Relaxed structures: amorphous Ta73Zr22Al5 oxide

A learned potential made each cell by melting and quenching, and DFT then relaxed it at 0 K.

A cell of the glass, with its volume free (Al2O70Ta22Zr6), relaxed in r2SCAN+rVV10:
100
Lattice="11.1994 0 0 0 11.1994 0 0 0 11.1994" pbc="T T T"
Ta 3.447 4.771 0.176
Ta 8.051 0.902 0.463
O 2.919 2.77 0.459
O 4.206 6.417 0.546
O 1.037 0.496 0.749
O 0.309 3.172 0.762
O 11.151 9.116 0.934
Zr 0.082 5.22 1.136
O 10.041 6.754 1.081
Ta 4.784 2.097 1.273
O 4.916 4.062 1.325
O 6.048 8.209 1.267
O 6.636 1.674 1.671
O 9.214 1.781 1.791
O 2.175 4.941 1.755
Zr 5.466 6.51 2.161
Ta 0.921 10.275 2.169
O 7.248 5.698 2.408
O 8.461 8.546 2.426
O 8.116 10.963 2.417
O 2.658 9.965 2.471
Zr 11.017 2.42 2.569
O 10.018 4.305 2.628
O 4.002 1.282 2.704
Ta 10.174 7.739 2.698
O 0.64 6.442 2.91
O 5.498 10.178 3.238
O 0.513 0.547 3.348
Ta 8.107 1.49 3.499
O 7.561 3.263 3.51
O 3.704 6.536 3.473
O 0.015 9.173 3.481
O 1.258 3.356 3.579
Ta 2.144 5.324 3.629
Ta 7.252 9.596 3.552
Ta 8.397 5.01 3.747
O 5.996 7.731 3.878
O 9.424 6.644 4.007
Zr 3.821 10.884 4.053
O 3.517 4.032 4.226
O 9.775 1.816 4.298
O 7.317 0.194 4.679
O 3.326 8.998 4.83
O 2.498 1.139 5.026
Ta 4.523 7.628 5.086
O 7.154 5.25 5.233
O 8.04 8.922 5.158
Zr 0.17 0.67 5.434
Ta 2.434 2.98 5.37
O 1.252 5.007 5.368
O 9.378 4.336 5.522
O 4.9 0.077 5.742
O 6.82 2.456 5.949
O 9.797 10.888 5.94
O 0.558 2.583 6.078
Al 11.009 4.202 6.093
O 4.103 6.11 6.124
O 10.748 8.474 6.531
O 5.288 8.534 6.634
Ta 6.358 0.726 6.654
Ta 7.601 4.061 6.688
Ta 8.956 9.363 6.78
O 1.165 10.777 6.831
O 3.323 3.45 6.937
O 7.501 10.564 7.343
O 8.76 2.679 7.551
O 5.941 4.459 7.576
O 2.473 8.35 7.692
O 10.936 4.506 7.825
Ta 4.16 5.059 7.813
Ta 0.788 9.236 7.757
O 8.45 7.765 7.902
O 2.191 5.663 7.995
O 5.479 1.28 8.185
Ta 4.339 8.561 8.25
O 8.376 5.061 8.33
O 10.048 9.942 8.466
O 4.45 6.722 8.747
O 3.993 10.272 8.877
Ta 0.689 5.664 8.977
O 10.98 7.321 8.987
Zr 9.489 3.286 9.232
Al 4.256 0.725 9.319
Ta 8.895 6.635 9.328
O 2.605 1.333 9.438
O 0.031 2.329 9.529
O 5.861 8.694 9.54
O 3.934 4.299 9.626
O 1.012 9.726 9.664
O 10.156 5.137 10.223
O 8.143 2.277 10.41
O 9.003 8.483 10.448
Ta 10.449 9.752 10.369
O 7.422 6.656 10.465
Ta 1.422 1.88 10.732
O 1.555 5.291 10.654
O 4.864 1.069 10.94
Ta 7.002 8.577 10.923
O 9.755 0.143 10.984
O 7.237 10.49 11.075

A cell of the glass, with its volume free (AlO68Ta21Zr7), relaxed in r2SCAN+rVV10:
97
Lattice="10.8383 0 0 0 10.8383 0 0 0 10.8383" pbc="T T T"
O 1.5 9.554 0.191
O 10.671 1.148 0.627
O 9.74 5.061 0.643
Zr 5.517 6.568 0.64
O 7.523 6.931 0.659
O 10.13 8.098 0.849
O 7.778 2.59 0.91
Ta 3.313 9.224 0.904
O 6.175 4.619 1.028
Ta 10.438 10.075 1.015
Zr 9.817 3.107 1.115
O 3.699 0.242 1.312
O 3.901 2.965 1.26
Ta 2.534 4.568 1.283
O 8.508 10.142 1.348
O 5.469 8.878 1.355
Ta 5.947 2.919 1.617
O 1.173 3.251 1.909
O 4.052 5.718 1.857
O 1.392 6.062 1.888
Ta 6.797 10.057 2.113
O 6.205 0.939 2.276
O 2.81 8.796 2.628
O 0.198 10.169 2.719
O 9.29 3.155 3.013
O 6.101 6.207 3.263
O 2.817 4.446 3.373
O 5.519 3.426 3.45
O 2.482 0.822 3.57
Ta 2.038 2.587 3.665
Ta 1.511 6.355 3.736
Ta 4.691 5.116 3.828
O 7.129 9.577 3.849
O 8.799 5.608 3.883
Zr 1.63 9.823 4.132
O 0.73 7.918 4.206
O 0.421 2.509 4.498
O 0.427 5.071 4.467
Ta 9.556 4.046 4.644
O 3.298 6.593 4.616
Zr 7.299 6.2 5.014
O 5.697 7.942 5.121
O 3.075 3.029 5.243
O 8.962 1.873 5.354
O 0.47 10.773 5.497
O 6.485 0.481 5.572
O 7.734 4.078 5.57
O 5.395 5.279 5.565
O 8.189 8.001 5.598
O 2.804 9.103 5.689
Ta 6.779 9.464 5.837
Ta 4.054 7.79 6.041
Ta 7.128 2.206 6.082
Ta 10.705 1.506 6.241
O 3.61 0.661 6.425
O 10.305 3.609 6.532
O 9.636 6.036 6.484
O 5.442 2.942 6.665
Ta 3.42 2.56 7.043
O 5.12 9.32 7.049
O 1.492 2.153 7.27
O 7.095 6.409 7.303
O 4.21 6.579 7.42
O 7.941 9.556 7.383
Ta 8.781 7.437 7.477
O 1.551 5.78 7.563
O 10.525 8.429 7.631
O 7.633 1.794 7.746
O 9.995 0.887 7.828
Zr 5.652 4.92 7.844
Ta 10.78 4.962 7.84
Ta 3.552 10.381 7.938
O 3.694 4.15 8.067
O 2.741 8.484 8.213
O 1.693 10.707 8.459
O 4.067 1.401 8.613
O 9.499 6.018 8.933
O 6.872 3.844 8.985
Ta 0.903 8.907 8.972
Al 8.539 9.946 9.032
O 0.389 3.666 9.099
Zr 2.964 6.39 9.08
Zr 0.362 1.615 9.349
O 8.47 8.158 9.358
O 5.111 5.898 9.639
Ta 7.482 2.171 9.721
O 1.079 7.226 9.729
O 10.216 10.085 9.727
O 7.488 0.257 9.779
O 9.321 2.498 9.902
O 4.02 10.269 9.892
O 2.12 1.938 10.318
O 2.457 4.895 10.348
Ta 3.824 1.349 10.626
O 5.648 2.062 10.625
Ta 9.208 6.758 10.801
O 3.663 7.588 10.799

A cell of the glass, with its volume free (Al2O70Ta22Zr6), relaxed in r2SCAN+rVV10:
100
Lattice="10.7645 0 0 0 10.7645 0 0 0 10.7645" pbc="T T T"
O 6.498 2.379 0.005
O 3.975 2.663 0.052
O 4.626 10.569 0.232
O 2.334 5.486 0.432
Ta 1.224 1.617 0.509
O 7.218 10.079 0.547
O 7.523 5.122 0.683
Ta 2.685 9.671 0.728
Ta 3.775 4.419 0.759
Ta 9.113 7.57 0.929
Ta 8.863 0.135 1.039
Ta 7.853 3.272 1.035
O 10.529 6.303 1.166
O 1.536 8.363 1.242
O 5.236 5.584 1.284
O 7.125 7.573 1.288
Ta 5.756 9.08 1.345
O 10.561 1.113 1.515
O 2.02 3.041 1.559
O 2.519 0.639 1.718
O 9.383 9.241 1.831
O 8.083 1.532 2.011
O 3.901 9.086 2.188
O 9.42 3.749 2.448
Ta 6.718 5.912 2.607
O 8.587 6.448 2.641
O 3.791 4.178 2.742
O 7.014 3.897 2.836
O 5.503 7.527 2.894
O 6.334 10.084 3.052
Ta 2.955 2.271 3.163
O 1.313 4.89 3.239
Ta 10.289 5.477 3.174
O 4.631 1.541 3.265
O 2.421 7.294 3.832
O 10.586 7.148 3.999
Ta 4.098 8.126 4.082
O 1.638 1.35 4.162
Ta 8.483 3.144 4.21
Ta 5.836 0.464 4.434
O 7.134 1.74 4.409
Ta 2.836 5.16 4.366
O 6.645 5.763 4.443
O 4.105 10.018 4.536
O 9.615 4.657 4.743
O 9.77 1.866 4.839
O 3.141 3.337 4.948
O 4.34 6.211 4.854
O 0.232 9.857 5.443
Zr 0.816 7.879 5.504
O 5.613 8.191 5.505
Ta 0.492 0.974 5.686
O 7.611 3.635 5.918
O 1.828 5.653 5.885
O 4.489 1.172 6.044
O 2.819 8.533 6.014
O 6.694 10.412 6.067
Ta 6.056 6.494 6.153
Al 3.642 10.256 6.208
O 7.937 6.531 6.354
O 1.282 2.594 6.628
O 2.213 0.393 6.675
O 10.556 6.703 6.827
O 5.382 4.771 6.978
Ta 3.168 2.145 7.128
O 4.325 6.827 7.411
O 10.366 0.804 7.597
Ta 6.898 3.585 7.625
Zr 0.882 4.954 7.58
O 4.482 9.484 7.642
O 9.942 3.825 7.719
Ta 6.668 9.482 7.676
O 2.857 3.948 7.857
O 1.162 8.687 7.894
O 8.678 9.044 7.935
Ta 3.068 8.142 8
Al 3.981 5.247 8.14
Zr 8.871 6.733 8.066
O 6.529 7.567 8.124
O 5.336 2.578 8.207
O 7.947 2.124 8.257
O 2.334 6.312 8.598
O 7.48 5.066 8.67
Zr 10.451 9.796 8.737
O 3.433 1.204 8.772
Ta 9.771 2.317 8.78
O 6.346 0.034 8.913
O 10.646 5.88 9.172
O 0.798 2.505 9.643
O 4.693 5.108 9.74
Ta 5.093 1.353 9.825
O 2.853 8.501 9.875
O 9.425 0.399 9.986
O 8.269 7.18 10.003
Zr 6.316 6.385 10.216
O 10.35 8.402 10.25
O 1.411 10.668 10.302
Zr 1.196 6.94 10.385
O 9.165 3.049 10.491
O 5.227 8.025 10.608

A cell of the glass, with its volume free (AlO68Ta21Zr7), relaxed in r2SCAN+rVV10:
97
Lattice="10.7476 0 0 0 10.7476 0 0 0 10.7476" pbc="T T T"
O 3.563 8.075 0.03
O 5.583 1.176 0.061
O 9.062 2.716 0.053
O 6.411 6.199 0.436
O 6.163 9.255 0.364
O 8.172 0.211 0.465
O 3.165 2.675 0.637
Ta 4.389 9.625 0.667
O 6.47 3.312 0.845
O 0.548 2.41 0.935
O 1.091 7.799 0.897
O 0.562 4.849 1.322
Zr 9.907 1.01 1.532
Ta 4.859 2.329 1.456
Zr 7.841 8.874 1.456
Ta 2.478 4.546 1.624
O 4.531 4.376 1.734
O 1.281 10.68 1.749
O 9.652 9.619 1.928
Ta 6.264 5.212 2.043
O 4.551 0.346 2.165
Ta 0.719 9.005 2.28
O 8.225 1.987 2.356
O 4.411 8.67 2.469
O 7.87 6.894 2.584
O 2.805 5.979 2.753
O 2.191 3.22 3.059
O 7.526 4.402 3.182
O 7.06 9.847 3.205
O 5.09 2.589 3.346
O 5.346 6.234 3.347
O 10.584 6.92 3.305
O 2.144 8.341 3.467
O 10.062 1.293 3.683
Ta 5.308 10.01 3.686
O 9.855 4.176 3.779
Ta 3.773 7.296 3.782
Ta 9.017 5.983 3.85
Ta 8.673 2.683 4.04
O 0.142 9.441 4.19
O 6.994 1.959 4.923
Ta 1.968 3.625 4.863
O 1.274 5.325 4.931
O 4.959 8.542 4.919
O 4.761 0.474 4.951
Zr 0.737 7.63 5.121
Ta 5.012 2.605 5.247
O 3.753 4.361 5.249
O 9.342 7.424 5.304
Zr 10.695 0.269 5.427
O 0.724 2.296 5.534
O 8.223 5.221 5.498
O 2.867 7.227 5.483
O 3.184 2.118 5.696
O 8.696 10.375 5.765
O 1.963 10.533 5.963
O 9.134 2.218 6.108
O 6.018 3.895 6.222
O 7.027 7.452 6.184
Ta 6.794 5.489 6.701
O 4.969 6.322 6.735
Ta 8.544 8.634 6.689
O 10.597 9.074 6.723
Zr 7.374 1.014 6.756
Zr 2.785 5.734 6.843
Ta 3.391 0.519 6.886
O 6.736 9.694 6.949
O 5.321 1.504 6.984
O 0.849 6.63 6.965
O 1.73 3.934 7.098
Ta 5.407 8.239 7.193
Ta 0.107 2.864 7.339
O 4.117 9.577 7.519
O 10.684 0.839 7.58
O 9.812 4.354 7.682
Al 10.364 6.011 8.008
O 8.9 7.007 8.043
O 2.505 1.22 8.346
O 7.065 5.088 8.477
O 3.095 6.836 8.457
O 8.803 9.569 8.473
Ta 10.608 9.91 8.613
O 7.587 1.654 8.673
O 6.241 7.683 8.764
O 0.995 8.507 9.117
O 0.633 2.916 9.263
O 0.508 5.73 9.525
Ta 7.656 6.535 9.748
Ta 2.052 7.094 10.039
O 0.065 0.22 10.195
Zr 1.808 1.364 10.367
O 8.899 5.224 10.406
Ta 7.417 1.776 10.516
O 3.236 10.72 10.461
Ta 10.466 4.101 10.582
O 8.57 7.912 10.637
O 2.747 5.406 10.717

A cell of the glass, with its volume free (Al2O70Ta22Zr6), relaxed in r2SCAN+rVV10:
100
Lattice="10.9563 0 0 0 10.9563 0 0 0 10.9563" pbc="T T T"
Zr 1.843 5.836 0.05
O 4.832 0.149 0.056
O 5.09 3.267 0.526
O 1.952 10.209 0.55
O 3.848 5.584 0.552
O 7.233 1.839 0.908
O 0.268 1.406 1.006
Ta 9.261 1.417 1.098
O 9.068 6.085 1.078
O 4.531 8.739 1.075
O 3.213 1.533 1.405
O 6.968 9.328 1.403
O 1.525 4.484 1.527
O 6.963 4.495 1.543
Ta 2.705 8.541 1.508
Ta 4.939 4.892 1.866
Ta 1.689 0.719 2.035
O 9.366 3.126 2.012
O 1.681 7.017 1.981
Zr 5.381 1.667 2.062
O 5.858 6.669 2.228
O 9.148 0.047 2.339
Ta 8.753 4.809 2.45
Ta 5.775 8.446 2.692
O 2.173 9.905 2.866
O 4.821 3.303 2.991
O 5.079 10.636 3.068
Ta 1.338 5.298 3.177
O 10.418 5.409 3.225
O 3.478 5.511 3.152
O 3.934 8.356 3.444
O 0.46 0.777 3.545
O 6.82 1.717 3.766
O 10.727 8.965 3.798
O 2.883 1.106 3.982
O 1.554 3.667 4.179
Ta 9.987 10.722 4.17
O 8.072 4.76 4.267
Ta 3.595 10.288 4.267
O 6.605 8.505 4.409
O 1.479 6.773 4.564
O 5.711 5.826 4.665
Al 3.973 5.817 4.774
O 8.074 10.518 4.906
O 9.515 1.624 4.954
Ta 0.691 8.27 5.348
Ta 7.707 1.499 5.351
Ta 2.507 2.63 5.46
O 2.362 9.335 5.512
O 3.708 4.296 5.648
Ta 6.919 5.007 5.768
O 4.673 9.865 5.822
O 10.725 10.175 5.947
O 4.212 1.851 6.002
O 10.151 7.319 5.993
Ta 6.683 9.506 6.046
O 3.457 6.676 6.2
O 1.395 1.447 6.345
O 6.86 3.097 6.302
O 6.458 0.486 6.62
O 7.718 6.246 6.954
O 8.091 8.867 7.043
O 1.928 3.848 7.095
O 5.546 5.314 7.205
O 5.737 8.185 7.221
Zr 3.614 8.505 7.19
O 8.81 0.835 7.432
O 1.482 8.04 7.434
Zr 10.829 0.641 7.467
Ta 5.287 1.987 7.536
Ta 3.558 5.11 7.541
Ta 9.295 7.442 7.665
O 10.637 2.59 8.123
O 4.377 3.471 8.232
O 10.157 5.813 8.28
O 4.377 0.758 8.503
Ta 6.184 6.646 8.588
O 4.147 6.734 8.557
O 10.14 8.791 8.632
Ta 1.064 3.52 8.86
O 3.159 9.517 8.889
Al 8.016 0.839 8.975
O 6.798 2.198 9.047
O 0.982 10.801 8.973
O 2.268 5.186 9.067
Zr 1.112 8.739 9.279
O 8.143 6.874 9.351
O 7.12 10.394 9.483
O 2.144 2.24 9.619
O 6.198 5.071 9.715
Zr 2.987 0.406 9.916
O 5.831 7.993 9.894
Ta 9.609 5.755 10.182
O 9.203 0.976 10.251
O 8.589 4.062 10.339
O 0.196 4.453 10.327
O 0.132 7.029 10.45
Ta 6.794 3.479 10.576
O 2.44 7.858 10.69
Ta 6.018 9.64 10.751

A cell of the glass, with its volume free (AlO68Ta21Zr7), relaxed in r2SCAN+rVV10:
97
Lattice="10.7025 0 0 0 10.7025 0 0 0 10.7025" pbc="T T T"
O 7.37 3.839 0.026
O 0.217 1.372 0.25
O 2.681 1.211 0.495
O 2.549 8.761 0.458
Zr 4.497 2.26 0.631
O 6.08 8.841 0.736
Al 8.906 3.437 0.773
O 4.932 4.426 1.076
Ta 1.398 10.597 1.094
O 8.801 1.776 1.359
O 1.529 3.609 1.351
O 3.196 6.103 1.378
O 7.95 10.18 1.451
O 5.606 0.989 1.643
O 10.271 10.364 1.736
O 9.282 4.777 1.851
Ta 2.184 7.675 2.008
O 0.521 6.944 2.341
Ta 7.026 8.723 2.428
O 5.858 7.118 2.542
Ta 4.826 5.588 2.635
O 8.405 7.343 2.611
O 3.943 2.503 2.711
O 1.864 9.538 2.715
O 1.51 1.261 2.825
Ta 8.932 0.649 2.975
Zr 2.025 3.34 3.228
Ta 9.652 5.993 3.174
O 6.268 4.558 3.283
O 3.476 7.6 3.374
Ta 5.277 1.2 3.484
O 5.567 9.699 3.475
O 7.219 1.252 3.612
O 9.756 2.149 3.745
O 0.46 4.625 3.834
O 8.19 9.592 3.795
O 3.549 4.919 3.941
O 3.674 0.32 4.294
O 10.446 10.384 4.346
Ta 1.538 0.225 4.499
O 8.587 4.919 4.497
Ta 4.058 9.032 4.635
O 5.471 2.563 4.886
Ta 6.769 3.932 5.031
O 9.979 7.409 4.965
O 1.462 2.316 5.071
Zr 10.006 3.475 5.191
O 5.037 7.372 5.21
O 2.268 9.228 5.194
Ta 9.095 9.173 5.48
O 2.116 6.621 5.835
O 8.093 2.889 5.956
Zr 3.726 5.569 5.993
O 7.525 8.299 6.121
O 8.645 0.137 6.195
O 5.892 5.074 6.158
O 4.884 9.585 6.336
O 1.332 0.446 6.534
O 10.605 5.063 6.48
O 2.849 3.962 6.609
Zr 0.457 7.082 6.713
Ta 5.834 7.889 6.913
O 10.422 9.07 6.913
O 3.649 1.57 7.124
Ta 1.893 2.387 7.109
O 10.381 2.634 7.112
O 6.469 0.972 7.451
O 4.192 6.986 7.549
Zr 8.442 1.497 7.601
Ta 4.802 0.396 8.031
O 1.555 8.236 8.142
O 8.307 4.212 8.227
O 6.857 6.864 8.236
Ta 0.942 10.12 8.213
Ta 10.234 4.546 8.316
O 9.902 0.282 8.558
O 1.335 3.82 8.576
O 10.302 6.344 8.586
O 5.55 9.063 8.616
O 3.064 10.059 8.585
O 1.559 1.403 8.788
O 5.264 4.619 9.026
Zr 3.343 8.112 9.165
Ta 7.039 5.057 9.379
O 2.438 6.235 9.549
O 4.959 1.199 9.674
O 8.097 1.385 9.673
O 8.341 9.212 9.812
Ta 6.84 8.121 9.91
O 3.221 3.465 10.088
O 4.886 6.979 10.146
O 10.181 3.66 10.183
O 0.533 9.828 10.17
Ta 1.337 2.776 10.315
Ta 3.867 5.329 10.259
Ta 9.193 0.177 10.566
O 7.57 6.486 10.571
